Relaxed structures from a DFT study of NH3 adsorbed on N/Ti-terminated TiN(100)

They can include metastable forms and reference structures, such as a clean host or a free molecule. Learned potentials proposed many of the starting structures, and made any amorphous part.

A slab (H3N49Ti48), relaxed in rev-vdW-DF2 with the first 48 atoms held:
100
Lattice="10.7848 0 0 -4.148 9.9552 0 0 0 22.5" pbc="T T F"
N 0.01 0 6
Ti 2.084 0.415 6
N 4.158 0.83 6
Ti 6.232 1.244 6
N 8.306 1.659 6
Ti -0.405 2.074 6
N 1.669 2.489 6
Ti 3.743 2.904 6
N 5.817 3.318 6
Ti 7.891 3.733 6
N -0.82 4.148 6
Ti 1.254 4.563 6
N 3.328 4.978 6
Ti 5.402 5.392 6
N 7.476 5.807 6
Ti -1.234 6.222 6
N 0.84 6.637 6
Ti 2.914 7.052 6
N 4.988 7.466 6
Ti 7.062 7.881 6
N -1.649 8.296 6
Ti 0.425 8.711 6
N 2.499 9.126 6
Ti 4.573 9.54 6
Ti 0.01 0 8.115
N 2.084 0.415 8.115
Ti 4.158 0.83 8.115
N 6.232 1.244 8.115
Ti 8.306 1.659 8.115
N -0.405 2.074 8.115
Ti 1.669 2.489 8.115
N 3.743 2.904 8.115
Ti 5.817 3.318 8.115
N 7.891 3.733 8.115
Ti -0.82 4.148 8.115
N 1.254 4.563 8.115
Ti 3.328 4.978 8.115
N 5.402 5.392 8.115
Ti 7.476 5.807 8.115
N -1.234 6.222 8.115
Ti 0.84 6.637 8.115
N 2.914 7.052 8.115
Ti 4.988 7.466 8.115
N 7.062 7.881 8.115
Ti -1.649 8.296 8.115
N 0.425 8.711 8.115
Ti 2.499 9.126 8.115
N 4.573 9.54 8.115
N 0.009 0.001 10.242
Ti 2.079 0.41 10.219
N 4.162 0.831 10.244
Ti 6.253 1.253 10.232
N 8.306 1.659 10.24
Ti -0.426 2.066 10.231
N 1.666 2.487 10.244
Ti 3.748 2.908 10.219
N 5.819 3.317 10.242
Ti 7.892 3.71 10.231
N -0.82 4.148 10.243
Ti 1.259 4.566 10.22
N 3.329 4.977 10.24
Ti 5.4 5.386 10.219
N 7.476 5.803 10.244
Ti -1.233 6.227 10.22
N 0.839 6.637 10.241
Ti 2.912 7.047 10.22
N 4.988 7.47 10.245
Ti 7.064 7.887 10.219
N -1.65 8.296 10.24
Ti 0.42 8.708 10.22
N 2.499 9.126 10.243
Ti 4.573 9.563 10.232
Ti 4.156 0.829 12.234
Ti 1.673 2.49 12.233
Ti 5.81 3.323 12.233
Ti -0.816 4.155 12.231
Ti 3.327 4.979 12.235
Ti 7.477 5.809 12.234
Ti 0.839 6.637 12.235
Ti 4.987 7.462 12.234
Ti -1.648 8.295 12.235
Ti 2.494 9.12 12.231
Ti -4.131 9.951 12.234
Ti 8.305 1.66 12.325
N 2.086 0.415 12.389
N 6.22 1.241 12.39
N -0.392 2.078 12.389
N 3.742 2.904 12.389
N 7.89 3.746 12.39
N 1.254 4.564 12.389
N 5.402 5.394 12.389
N -1.234 6.222 12.388
N 2.913 7.051 12.389
N 7.062 7.88 12.389
N 0.425 8.71 12.388
N 4.574 9.527 12.389
N 8.342 1.632 14.617
H 8.3 0.665 14.951
H 9.217 2.043 14.955
H 7.564 2.148 15.036
